Relaxed structures from a DFT study of a Si dangling bond (backed by two Ge and one Si) near the interface of HfO2/SiO2 on Si0.75Ge0.25(001) strained to Si

They can include metastable forms and reference structures, such as a clean host or a free molecule. Learned potentials proposed many of the starting structures, and made any amorphous part.

A reaction's end (Ge22H5Hf33O131Si100, net moment 1 μB), relaxed in r2SCAN:
291
Lattice="10.8885 0 0 0 10.8885 0 1.0626 -0.3853 38.1647" pbc="T T T"
O 2.817 2.766 0.096
O 8.218 8.199 0.108
Si 4.038 3.847 0.228
Si 2.125 7.095 0.245
Si 9.455 9.258 0.188
Si 1.554 1.761 0.318
Si 4.121 9.442 0.305
Si 7.191 6.978 0.395
Si 7.514 1.819 0.502
H 10.638 6.667 0.532
Si 9.145 3.627 0.573
Si 0.155 7.952 1.375
Ge 2.77 0.042 1.539
Si 8.528 0.055 1.646
Si 5.659 2.752 1.623
Si 3.081 5.51 1.651
Ge 5.591 8.182 1.656
Ge 0.061 2.753 1.808
Ge 8.264 5.425 1.811
Si 4.256 1.36 2.945
Ge 1.547 4.228 3.009
Si 1.488 9.48 2.969
Ge 7.026 9.621 2.986
Si 4.331 6.81 3.131
Si 9.754 6.81 3.058
Si 9.759 1.287 3.205
Si 6.878 4.077 3.16
Si 5.593 0.039 4.378
Ge 2.919 2.743 4.371
Si 8.33 2.711 4.447
Si 2.894 8.199 4.383
Ge 8.377 8.192 4.42
Si 0.189 5.506 4.465
Si 5.63 5.468 4.543
Si 0.246 10.822 4.485
Si 1.572 1.366 5.812
Si 6.954 1.367 5.768
Si 4.238 4.105 5.813
Si 9.718 4.093 5.802
Si 1.552 6.856 5.779
Si 4.271 9.547 5.782
Si 9.731 9.537 5.824
Si 7.015 6.83 5.856
Si 2.953 0.045 7.178
Ge 8.335 0.017 7.168
Ge 5.597 2.718 7.166
Si 11.081 2.728 7.178
Ge 2.886 5.482 7.187
Si 8.396 5.473 7.193
Ge 11.057 8.148 7.2
Si 5.633 8.195 7.192
Si 4.278 1.37 8.605
Si 9.719 1.377 8.553
Si 1.524 4.102 8.569
Ge 6.984 4.12 8.561
Si 4.296 6.82 8.571
Si 9.709 6.798 8.623
Si 6.992 9.536 8.583
Ge 1.559 9.572 8.563
Si 11.021 0.003 9.931
Si 2.933 2.792 9.92
Si 5.674 0.028 9.954
Ge 8.343 2.706 9.975
Si 11.08 5.446 9.972
Si 5.617 5.469 9.965
Ge 2.946 8.178 9.98
Si 8.345 8.184 9.964
Si 1.538 1.396 11.153
Si 9.687 4.115 11.311
Si 1.545 6.806 11.348
Si 6.97 6.829 11.309
Si 4.358 9.562 11.31
Si 6.986 1.343 11.417
Si 4.294 4.112 11.377
Si 9.681 9.543 11.373
Ge 2.942 0.106 12.529
Ge 11.042 2.658 12.568
Si 2.962 5.532 12.723
Ge 8.318 5.476 12.717
Si 11.08 8.179 12.703
Si 8.321 -0.025 12.819
Si 5.645 2.729 12.783
Ge 5.668 8.19 12.77
Ge 1.55 4.07 13.907
Si 1.631 9.593 13.896
Si 4.273 1.327 14.097
Si 9.755 1.315 14.087
Si 9.73 6.847 14.1
Si 6.97 4.099 14.182
Si 4.223 6.907 14.205
Ge 7.02 9.521 14.372
Si 0.532 0.172 15.323
Si 2.628 2.498 15.252
Si 8.698 2.965 15.34
Si 10.906 5.209 15.254
Si 3.244 8.763 15.373
Si 5.039 10.413 15.423
Si 5.825 5.753 15.468
Si 8.239 7.829 15.647
O 1.554 1.373 15.765
O 9.804 4.098 15.82
O 7.048 6.747 15.908
H 0.788 5.819 16.358
O 3.062 3.299 16.595
O 8.162 2.187 16.675
O 11.174 10.238 16.727
H 5.275 -0.042 16.831
O 2.457 8.636 16.84
O 5.101 5.402 16.887
O 8.888 8.068 17.141
Si 1.261 9.352 17.698
Si 2.587 3.37 18.139
O 6.464 3.542 18.064
Si 7.849 2.708 18.176
O 1.06 3.961 18.243
O 10.023 5.896 18.172
Si 5.304 4.646 18.292
Si 9.776 7.485 18.378
O 11.207 8.239 18.398
O 9.219 3.454 18.667
O 2.683 1.89 18.756
O 3.818 4.213 18.812
Si 10.496 4.476 18.82
O 1.954 10.253 18.85
O 7.441 1.488 19.13
O 5.943 5.574 19.457
Si 2.063 0.745 19.695
O 8.991 7.724 19.805
O 0.562 1.268 20.057
O 6.664 10.057 20.146
Si 7.528 0.533 20.417
O 10.727 4.723 20.39
O 9.124 0.245 20.599
O 2.926 0.555 21.043
Si 6.388 5.179 20.968
Si 10.385 1.02 21.22
O 7.832 4.519 21.234
Si 9.194 7.979 21.397
Hf 5.999 8.787 21.478
O 5.285 4.144 21.594
O 6.387 6.649 21.675
O 10.368 8.939 21.747
O 7.074 1.198 21.809
O 3.251 5.741 21.822
Hf 9.714 4.449 21.996
O 4.147 8.214 22.041
O 10.026 2.404 22.065
O 9.321 6.567 22.247
O 7.856 8.562 22.226
O 2.854 3.124 22.326
O 1.549 7.68 22.311
Si 3.889 4.349 22.35
O 11.038 0.265 22.5
Si 3.012 7.168 22.53
O 5.387 10.265 22.738
Hf 3.151 1.016 22.953
O 11.293 4.798 23.306
Hf 0.692 9.218 23.287
Hf 7.582 6.623 23.5
O 2.583 9.937 23.452
Hf 6.579 0.834 23.698
O 4.906 1.945 23.747
O 1.59 1.795 23.892
O 3.84 4.585 24.008
O 6.471 4.991 23.974
Hf 10.434 1.521 24.122
O 8.86 4.848 24.112
O 8.408 1.965 24.167
O 3.346 7.191 24.205
O 5.879 7.601 24.202
Hf 1.847 3.81 24.331
Hf 4.437 9.178 24.288
O 11.465 7.81 24.82
Hf 10.432 6.015 24.893
O 8.736 7.439 24.947
O 10.634 10.582 24.893
Hf 5.04 5.905 25.14
O 6.222 10.13 25.051
O 3.719 0.319 25.213
Hf 7.504 3.59 25.171
O 11.001 3.057 25.416
O 1.382 5.462 25.627
O 6.583 1.652 25.708
Hf 4.545 2.181 25.884
O 2.719 2.992 26.056
O 5.59 3.993 26.085
Hf 2.158 7.298 26.168
O 3.717 8.754 26.19
O 6.707 6.247 26.473
O 3.763 6.005 26.665
O 8.602 9.754 26.682
O 9.79 5.974 26.766
Hf 6.816 -0.264 26.917
Hf 8.3 7.569 26.94
Hf 10.521 10.401 26.949
O 1.455 0.756 26.998
O 1.28 9.099 27.025
O 8 3.735 27.063
Hf 3.018 10.455 27.061
O 9.926 1.434 27.189
Hf 0.941 2.695 27.313
O 4.695 0.864 27.509
O 6.498 8.787 27.703
Hf 6.515 4.893 28.045
O 1.95 6.886 28.231
O 9.974 7.927 28.175
O 7.273 1.113 28.349
O 10.395 3.892 28.355
Hf 8.882 2.475 28.539
O 2.245 3.771 28.473
O 4.91 3.639 28.6
Hf 3.381 5.452 28.649
O 8.02 6.159 28.703
Hf 9.953 5.831 28.906
O 5.232 6.359 29
O 2.761 9.708 29.022
O 10.621 10.316 29.031
Hf 0.832 8.492 29.133
Hf 5.609 1.866 29.36
O 0.933 1.839 29.498
Hf 5.785 8.297 29.536
O 7.303 3.448 29.561
O 5.424 10.451 29.805
O 3.741 1.48 30.051
Hf 2.365 2.94 30.349
O 11.067 6.912 30.266
O 9.284 1.858 30.432
O 2.926 5.081 30.537
O 7.402 8.201 30.519
Hf 10.905 0.466 30.745
Hf 3.623 10.338 30.662
O 9.532 4.651 30.869
O 4.399 8.429 31.012
O 0.905 9.334 31.045
O 5.85 2.496 31.392
Hf 7.935 3.216 31.561
O 1.951 0.831 31.762
O 1.05 3.664 31.777
Si 10.567 4.469 32.088
Si 7.712 8.378 32.095
O 3.49 3.344 32.236
O 7.083 4.902 32.245
Hf 11.158 7.831 32.289
O 9.878 0.066 32.431
O 2.385 7.177 32.391
O 9.165 7.802 32.371
O 7.463 9.917 32.496
Hf 2.498 5.149 32.605
Si 4.832 2.578 32.669
O 7.788 1.669 32.782
O 11.229 5.773 32.765
O 3.234 9.806 32.818
O 6.482 7.561 32.882
O 4.277 1.086 33.033
Si 8.409 0.22 33.085
Si 2.767 0.437 33.139
O 4.713 5.909 33.084
Hf 4.054 7.916 33.075
O 9.738 3.533 33.162
Si 6.36 5.913 33.239
O 5.441 3.3 34.001
O 11.208 8.678 34.084
O 1.977 0.689 34.486
O 2.436 5.18 34.57
O 8.286 0.058 34.713
O 7.137 5.853 34.673
Si 10 3.419 34.845
O 3.396 7.615 34.937
O 11.541 2.824 35.017
O 9.628 4.942 35.248
O 8.801 2.513 35.412
O 9.243 7.468 35.401
Si 1.952 1.931 35.544
O 3.49 2.51 35.471
Si 5.114 2.774 35.526
Si 10.753 8.11 35.514
Si 8.481 6.048 35.579
Si 2.445 6.444 35.57
Si 7.825 1.242 35.712
O 6.21 1.557 35.667
O 11.811 6.933 35.888
O 5.431 3.765 36.789
O 10.814 9.187 36.76
O 1.814 1.298 37.033
O 2.908 5.89 37.033
O 7.936 5.907 37.109
O 8.151 0.786 37.219
H 11.069 4.68 37.229
O 10.767 3.763 37.268
H 5.881 9.686 37.318
O 4.148 7.921 37.896

A reaction's end (Ge22H5Hf33O131Si100, net moment 1 μB), relaxed in r2SCAN:
291
Lattice="10.8885 0 0 0 10.8885 0 1.0626 -0.3853 38.1647" pbc="T T T"
O 2.808 2.777 0.074
O 8.324 8.102 0.116
Si 4.038 3.848 0.235
Si 9.473 9.254 0.213
Si 1.586 1.73 0.342
Si 2.045 7.105 0.309
Si 4.099 9.426 0.308
Si 9.108 3.546 0.446
Si 7.196 6.972 0.416
Si 7.485 1.781 0.51
Si 0.247 8.129 1.501
Si 8.497 0.024 1.637
Ge 2.821 0.058 1.567
Si 5.652 2.75 1.615
Si 3.069 5.505 1.642
Ge 5.59 8.18 1.647
Ge 10.917 2.747 1.737
Ge 8.276 5.346 1.725
Si 9.79 6.763 2.943
Si 4.276 1.375 2.959
Ge 1.531 4.2 2.978
Si 1.507 9.515 2.98
Ge 7.018 9.601 2.99
Si 6.887 4.074 3.134
Si 4.327 6.804 3.12
Si 9.746 1.285 3.161
Si 5.603 0.034 4.381
Ge 2.907 2.736 4.36
Si 8.328 2.703 4.417
Si 0.185 5.496 4.427
Ge 8.399 8.137 4.35
Si 2.898 8.193 4.376
Si 5.633 5.462 4.52
Si 0.239 10.839 4.468
Si 1.568 1.361 5.804
Si 6.966 1.362 5.756
Si 4.236 4.101 5.79
Si 9.717 4.084 5.773
Si 1.549 6.842 5.753
Si 7.029 6.817 5.826
Si 4.273 9.541 5.773
Si 9.729 9.509 5.774
Ge 8.342 -0.008 7.137
Ge 5.595 2.711 7.143
Si 2.951 0.037 7.166
Si 11.079 2.725 7.16
Ge 2.887 5.475 7.167
Si 8.397 5.46 7.171
Ge 11.056 8.139 7.171
Si 5.645 8.185 7.167
Si 9.72 1.361 8.527
Ge 6.984 4.111 8.541
Si 4.301 6.812 8.547
Ge 1.556 9.559 8.542
Si 4.278 1.364 8.587
Si 1.524 4.096 8.551
Si 9.71 6.79 8.599
Si 6.995 9.527 8.563
Si 5.676 0.021 9.935
Si 11.023 -0.006 9.912
Si 2.933 2.786 9.902
Si 5.618 5.461 9.946
Si 8.347 8.175 9.944
Ge 8.342 2.691 9.951
Si 11.079 5.439 9.953
Ge 2.949 8.168 9.958
Si 1.538 1.387 11.135
Si 9.686 4.104 11.288
Si 1.547 6.798 11.329
Si 6.97 6.821 11.291
Si 4.358 9.555 11.291
Si 6.986 1.334 11.4
Si 4.294 4.105 11.359
Si 9.681 9.536 11.354
Ge 2.943 0.098 12.513
Ge 11.042 2.65 12.549
Si 2.962 5.525 12.707
Ge 8.318 5.466 12.697
Si 11.082 8.172 12.685
Si 8.322 -0.033 12.802
Si 5.645 2.722 12.765
Ge 5.667 8.182 12.752
Ge 1.549 4.063 13.89
Si 1.631 9.587 13.882
Si 4.273 1.321 14.081
Si 9.754 1.31 14.071
Si 9.729 6.84 14.082
Si 6.969 4.093 14.165
Si 4.222 6.9 14.191
Ge 7.02 9.514 14.354
Si 2.627 2.493 15.236
Si 10.904 5.203 15.237
Si 0.532 0.168 15.307
Si 8.697 2.96 15.325
Si 3.243 8.759 15.359
Si 5.039 10.407 15.406
Si 5.826 5.748 15.453
Si 8.239 7.823 15.631
O 1.555 1.367 15.753
O 9.803 4.093 15.809
O 7.05 6.739 15.897
H 0.784 5.812 16.344
O 3.059 3.294 16.582
O 8.162 2.186 16.665
O 11.173 10.236 16.715
H 5.276 -0.049 16.815
O 2.459 8.637 16.831
O 5.104 5.398 16.876
O 8.886 8.063 17.13
Si 1.26 9.352 17.684
Si 2.586 3.369 18.125
O 6.466 3.541 18.063
Si 7.851 2.707 18.164
O 1.061 3.962 18.238
O 10.022 5.897 18.168
Si 5.304 4.644 18.281
Si 9.775 7.487 18.366
O 11.206 8.239 18.389
O 2.678 1.89 18.748
O 9.219 3.453 18.661
O 3.818 4.209 18.801
Si 10.495 4.476 18.811
O 1.948 10.253 18.843
O 7.446 1.487 19.121
O 5.937 5.572 19.453
Si 2.056 0.746 19.684
O 8.993 7.727 19.798
O 11.443 1.27 20.05
O 6.66 10.062 20.143
Si 7.524 0.538 20.412
O 10.723 4.722 20.384
O 9.118 0.246 20.608
O 2.916 0.559 21.036
Si 6.38 5.179 20.963
Si 10.382 1.024 21.217
O 7.825 4.524 21.238
Si 9.19 7.981 21.39
Hf 5.993 8.788 21.469
O 5.279 4.146 21.596
O 6.376 6.65 21.673
O 7.063 1.208 21.801
O 3.246 5.746 21.825
O 10.359 8.945 21.752
Hf 9.71 4.455 21.988
O 10.024 2.407 22.064
O 4.143 8.22 22.05
O 9.317 6.571 22.245
O 7.848 8.561 22.219
O 2.844 3.131 22.325
O 1.543 7.685 22.313
Si 3.883 4.353 22.351
O 11.041 0.272 22.497
Si 3.006 7.173 22.533
O 5.388 10.266 22.733
Hf 3.138 1.022 22.943
O 11.285 4.805 23.307
Hf 0.687 9.224 23.286
Hf 7.574 6.625 23.494
O 2.579 9.944 23.451
Hf 6.571 0.841 23.688
O 4.894 1.947 23.738
O 1.585 1.804 23.896
O 3.835 4.586 24.01
O 6.463 4.996 23.981
Hf 10.429 1.53 24.117
O 8.853 4.854 24.113
O 8.402 1.97 24.165
O 3.339 7.193 24.208
O 5.873 7.603 24.204
Hf 1.839 3.818 24.332
Hf 4.433 9.181 24.282
O 11.455 7.818 24.822
Hf 10.424 6.022 24.892
O 8.724 7.442 24.947
O 10.63 10.592 24.893
O 6.215 10.138 25.046
Hf 5.032 5.911 25.145
O 3.71 0.327 25.215
Hf 7.497 3.595 25.171
O 10.993 3.064 25.418
O 1.373 5.47 25.627
O 6.573 1.661 25.701
Hf 4.534 2.189 25.873
O 2.709 3.002 26.061
O 5.581 4 26.093
Hf 2.15 7.306 26.169
O 3.709 8.762 26.187
O 6.694 6.262 26.484
O 3.753 6.012 26.67
O 8.6 9.758 26.68
O 9.785 5.986 26.77
Hf 6.817 -0.252 26.908
Hf 8.295 7.574 26.94
Hf 10.518 10.411 26.947
O 1.449 0.767 27.009
O 1.274 9.11 27.027
O 7.99 3.747 27.064
Hf 3.015 10.465 27.058
O 9.918 1.443 27.189
Hf 0.933 2.707 27.315
O 4.683 0.885 27.508
O 6.488 8.809 27.707
Hf 6.504 4.906 28.05
O 1.937 6.893 28.23
O 9.967 7.932 28.183
O 7.258 1.125 28.344
O 10.382 3.904 28.364
Hf 8.87 2.484 28.532
O 2.233 3.781 28.482
O 4.897 3.667 28.619
Hf 3.374 5.461 28.654
O 8.018 6.159 28.71
Hf 9.951 5.845 28.912
O 5.219 6.383 29.007
O 2.764 9.711 29.021
O 10.612 10.323 29.031
Hf 0.827 8.501 29.135
Hf 5.591 1.872 29.359
O 0.912 1.86 29.507
Hf 5.767 8.321 29.536
O 7.292 3.457 29.559
O 5.405 10.481 29.813
O 3.719 1.503 30.048
O 11.064 6.926 30.277
O 9.268 1.867 30.428
Hf 2.343 2.96 30.363
O 2.889 5.107 30.542
O 7.382 8.198 30.518
Hf 10.888 0.479 30.742
Hf 3.6 10.362 30.667
O 9.537 4.649 30.915
O 4.401 8.464 31.031
O 0.913 9.352 31.043
O 5.844 2.488 31.396
Hf 7.922 3.229 31.547
O 1.938 0.851 31.75
O 1.049 3.675 31.831
Si 10.572 4.492 32.137
Si 7.711 8.397 32.086
O 3.5 3.375 32.224
O 7.061 4.915 32.212
Hf 11.164 7.859 32.298
O 9.874 0.084 32.438
O 2.396 7.204 32.416
O 9.171 7.836 32.358
O 7.456 9.943 32.461
Hf 2.513 5.177 32.617
Si 4.825 2.59 32.673
O 7.803 1.696 32.782
O 11.236 5.806 32.794
O 3.205 9.829 32.836
O 6.5 7.579 32.902
O 4.247 1.108 33.041
Si 8.399 0.235 33.082
Si 2.736 0.464 33.139
O 4.725 5.936 33.09
Hf 4.072 7.951 33.08
O 9.749 3.591 33.249
Si 6.375 5.924 33.233
O 5.424 3.305 34.011
O 11.199 8.717 34.089
O 1.899 0.763 34.45
O 2.468 5.211 34.586
O 7.207 5.812 34.635
O 8.24 0.045 34.702
Si 9.951 3.395 34.906
O 3.457 7.65 34.959
O 11.473 2.847 35.264
O 8.728 2.491 35.398
O 9.286 7.427 35.391
O 3.454 2.53 35.479
Si 5.087 2.772 35.536
O 9.645 4.88 35.493
Si 10.768 8.131 35.52
Si 1.935 1.917 35.599
Si 8.478 6.043 35.626
Si 2.497 6.488 35.574
Si 7.768 1.21 35.722
O 6.153 1.528 35.66
O 11.859 6.976 35.867
O 5.429 3.764 36.786
O 10.812 9.189 36.775
H 11.05 5.158 36.885
O 1.869 1.199 37.044
O 2.921 5.906 37.047
O 7.838 5.992 37.111
O 8.094 0.752 37.222
H 5.825 9.628 37.279
H 1.547 4.81 37.455
O 11.482 4.748 37.651
O 4.052 7.947 37.964

A reaction's end (Ge22H5Hf33O131Si100, net moment 1 μB), relaxed in r2SCAN:
291
Lattice="10.8885 0 0 0 10.8885 0 1.0626 -0.3853 38.1647" pbc="T T T"
O 2.529 8.302 0.039
O 2.781 2.766 0.094
Si 1.981 6.767 0.136
O 8.256 8.164 0.132
Si 4.026 3.816 0.246
Si 9.426 9.294 0.246
Si 1.521 1.762 0.336
Si 3.803 9.305 0.305
H 0.508 6.773 0.351
Si 7.168 6.988 0.395
Si 7.508 1.875 0.476
Si 9.185 3.681 0.565
Ge 2.743 0.085 1.583
Si 8.453 0.089 1.642
Si 5.652 2.761 1.63
Ge 5.472 8.164 1.567
Si 3.039 5.446 1.68
Ge 10.903 2.728 1.838
Ge 8.236 5.442 1.809
Si 10.856 8.372 1.86
Ge 6.921 9.617 2.933
Si 4.238 1.386 2.965
Ge 1.492 4.204 3.042
Si 4.272 6.812 3.117
Si 9.674 6.82 3.117
Si 1.475 9.612 3.099
Si 9.698 1.281 3.232
Si 6.854 4.099 3.171
Si 5.549 0.04 4.389
Ge 2.876 2.746 4.401
Si 2.861 8.208 4.408
Ge 8.258 8.2 4.428
Si 8.288 2.726 4.466
Si 0.139 5.509 4.488
Si 5.58 5.489 4.543
Si 0.194 0.004 4.58
Si 6.911 1.372 5.777
Si 4.197 4.121 5.821
Si 9.669 4.107 5.83
Si 1.507 6.865 5.792
Si 9.657 9.539 5.825
Si 4.225 9.561 5.807
Si 1.528 1.416 5.882
Si 6.936 6.846 5.893
Ge 8.288 0.028 7.184
Si 2.906 0.058 7.206
Ge 5.553 2.727 7.171
Si 11.035 2.77 7.226
Ge 2.846 5.498 7.2
Si 8.34 5.492 7.209
Si 5.573 8.214 7.229
Ge 10.999 8.158 7.201
Si 4.237 1.385 8.621
Si 9.675 1.39 8.571
Si 1.485 4.136 8.601
Ge 6.937 4.129 8.573
Si 4.242 6.835 8.596
Si 9.663 6.812 8.636
Ge 1.504 9.579 8.573
Si 6.946 9.553 8.604
Si 10.978 0.016 9.944
Si 2.894 2.81 9.934
Si 5.633 0.047 9.973
Ge 8.299 2.719 9.989
Si 5.574 5.481 9.978
Si 11.037 5.473 9.996
Ge 2.892 8.192 9.997
Si 8.305 8.201 9.978
Si 1.5 1.409 11.161
Si 9.648 4.128 11.321
Si 6.931 6.842 11.318
Si 4.315 9.575 11.32
Si 6.947 1.359 11.434
Si 4.256 4.126 11.391
Si 1.501 6.827 11.374
Si 9.64 9.559 11.387
Ge 2.905 0.121 12.537
Ge 11.007 2.671 12.574
Si 2.925 5.548 12.734
Ge 8.281 5.49 12.724
Si 11.04 8.202 12.722
Si 8.285 -0.009 12.832
Si 5.609 2.746 12.796
Ge 5.631 8.205 12.777
Ge 1.517 4.081 13.914
Si 1.598 9.611 13.91
Si 4.239 1.337 14.103
Si 9.727 1.328 14.095
Si 9.694 6.86 14.107
Si 6.939 4.113 14.191
Si 4.192 6.918 14.212
Ge 6.987 9.535 14.381
Si 0.505 0.191 15.338
Si 2.6 2.512 15.256
Si 8.672 2.98 15.342
Si 10.876 5.225 15.258
Si 3.216 8.774 15.375
Si 5.006 10.426 15.431
Si 5.797 5.768 15.473
Si 8.208 7.842 15.652
O 1.523 1.396 15.783
O 9.774 4.115 15.828
O 7.015 6.764 15.921
H 0.762 5.838 16.357
O 3.057 3.315 16.591
O 8.141 2.197 16.676
O 11.152 10.254 16.743
H 5.238 -0.029 16.84
O 2.431 8.639 16.843
O 5.076 5.41 16.892
O 8.868 8.076 17.144
Si 1.242 9.36 17.703
Si 2.582 3.378 18.134
O 6.454 3.556 18.072
Si 7.838 2.719 18.176
O 1.053 3.964 18.233
O 10.009 5.902 18.169
Si 5.291 4.658 18.295
Si 9.76 7.491 18.374
O 11.189 8.247 18.404
O 2.686 1.894 18.743
O 9.212 3.459 18.667
O 3.808 4.219 18.82
Si 10.49 4.482 18.81
O 1.948 10.255 18.852
O 7.431 1.498 19.128
O 5.937 5.592 19.453
Si 2.069 0.752 19.686
O 8.977 7.725 19.803
O 0.573 1.284 20.052
O 6.677 10.057 20.136
Si 7.538 0.535 20.406
O 10.735 4.73 20.378
O 9.136 0.25 20.576
O 2.938 0.56 21.03
Si 6.401 5.187 20.955
Si 10.391 1.025 21.207
O 7.845 4.526 21.215
Si 9.203 7.983 21.39
Hf 6.015 8.788 21.468
O 5.303 4.145 21.58
O 6.407 6.655 21.668
O 10.384 8.939 21.729
O 7.093 1.195 21.803
O 3.266 5.744 21.803
Hf 9.725 4.45 21.982
O 4.163 8.217 22.025
O 10.034 2.406 22.056
O 9.337 6.571 22.24
O 7.871 8.569 22.227
O 2.873 3.125 22.312
Si 3.906 4.352 22.331
O 1.564 7.682 22.295
O 11.039 0.263 22.486
Si 3.028 7.171 22.512
O 5.395 10.271 22.727
Hf 3.174 1.015 22.937
O 11.311 4.798 23.288
Hf 0.708 9.22 23.27
O 2.598 9.939 23.438
Hf 7.601 6.626 23.49
Hf 6.596 0.83 23.689
O 4.926 1.947 23.739
O 1.607 1.791 23.871
O 3.857 4.59 23.987
O 6.491 4.989 23.951
Hf 10.452 1.518 24.108
O 8.879 4.849 24.101
O 8.427 1.963 24.156
O 3.364 7.194 24.187
O 5.896 7.602 24.188
Hf 1.867 3.807 24.307
Hf 4.453 9.178 24.274
O 11.486 7.812 24.805
Hf 10.456 6.015 24.873
O 8.763 7.443 24.931
O 10.658 10.579 24.883
O 6.245 10.124 25.036
Hf 5.061 5.903 25.115
O 3.743 0.314 25.203
Hf 7.525 3.589 25.152
O 11.023 3.056 25.397
O 1.405 5.461 25.605
O 6.604 1.647 25.698
Hf 4.568 2.177 25.874
O 2.741 2.989 26.03
O 5.612 3.992 26.063
Hf 2.176 7.298 26.15
O 3.739 8.75 26.178
O 6.738 6.239 26.447
O 3.785 6.005 26.638
O 9.819 5.974 26.748
O 8.629 9.753 26.668
Hf 6.841 -0.267 26.901
Hf 8.329 7.565 26.92
Hf 10.548 10.395 26.938
O 1.482 0.751 26.983
O 8.029 3.728 27.044
O 1.305 9.095 27.015
Hf 3.044 10.449 27.05
O 9.956 1.431 27.174
Hf 0.964 2.69 27.287
O 4.724 0.855 27.496
O 6.531 8.775 27.679
Hf 6.544 4.886 28.019
O 1.971 6.875 28.213
O 10.002 7.923 28.163
O 7.306 1.109 28.33
O 10.425 3.891 28.337
O 2.276 3.754 28.447
Hf 8.914 2.473 28.522
O 4.941 3.624 28.567
Hf 3.409 5.441 28.608
O 8.047 6.153 28.681
Hf 9.982 5.833 28.89
O 5.261 6.349 28.971
O 2.783 9.705 29.012
O 10.647 10.31 29.022
Hf 0.857 8.487 29.128
Hf 5.644 1.86 29.34
O 0.956 1.829 29.483
O 7.326 3.438 29.541
Hf 5.837 8.278 29.512
O 5.468 10.442 29.779
O 3.775 1.47 30.029
Hf 2.395 2.925 30.321
O 11.095 6.91 30.26
O 9.31 1.855 30.42
O 2.967 5.065 30.493
O 7.453 8.176 30.504
Hf 3.669 10.334 30.638
Hf 10.934 0.461 30.737
O 9.55 4.654 30.841
O 4.446 8.42 30.97
O 0.925 9.335 31.041
O 5.876 2.494 31.384
Hf 7.955 3.205 31.536
O 1.979 0.831 31.747
O 1.067 3.673 31.737
Si 10.589 4.483 32.054
Si 7.76 8.387 32.075
O 3.514 3.34 32.203
O 7.134 4.9 32.218
O 2.434 7.175 32.345
Hf 11.209 7.842 32.305
O 9.915 0.07 32.438
O 9.218 7.844 32.388
O 7.491 9.932 32.442
Hf 2.518 5.15 32.536
Si 4.853 2.582 32.66
O 11.249 5.779 32.745
O 7.825 1.672 32.776
O 3.279 9.802 32.78
O 6.542 7.568 32.875
O 4.301 1.09 33.024
Hf 4.12 7.907 33.019
Si 8.435 0.217 33.071
Si 2.798 0.428 33.121
O 9.758 3.554 33.14
O 4.786 5.907 33.052
Si 6.429 5.914 33.221
O 5.443 3.301 34.003
O 11.332 8.604 34.136
O 2.001 0.668 34.469
O 2.479 5.155 34.482
O 7.26 5.84 34.63
O 8.284 0.024 34.695
Si 10.008 3.355 34.794
O 3.496 7.609 34.877
O 11.528 2.771 35.043
O 8.8 2.471 35.363
O 9.699 4.845 35.365
O 9.408 7.377 35.437
O 3.492 2.49 35.473
Si 5.117 2.749 35.525
Si 2.611 6.389 35.505
O 6.201 1.514 35.62
Si 1.963 1.892 35.552
Si 8.56 6.01 35.596
Si 10.912 8.033 35.581
Si 7.814 1.209 35.69
O 1.119 6.885 35.964
O 5.466 3.698 36.807
O 3.314 5.758 36.823
O 10.923 9.108 36.829
O 1.816 1.251 37.034
H 10.798 4.643 36.964
O 7.954 5.908 37.099
O 8.134 0.797 37.209
H 5.406 9.39 37.166
O 11.117 3.87 37.444
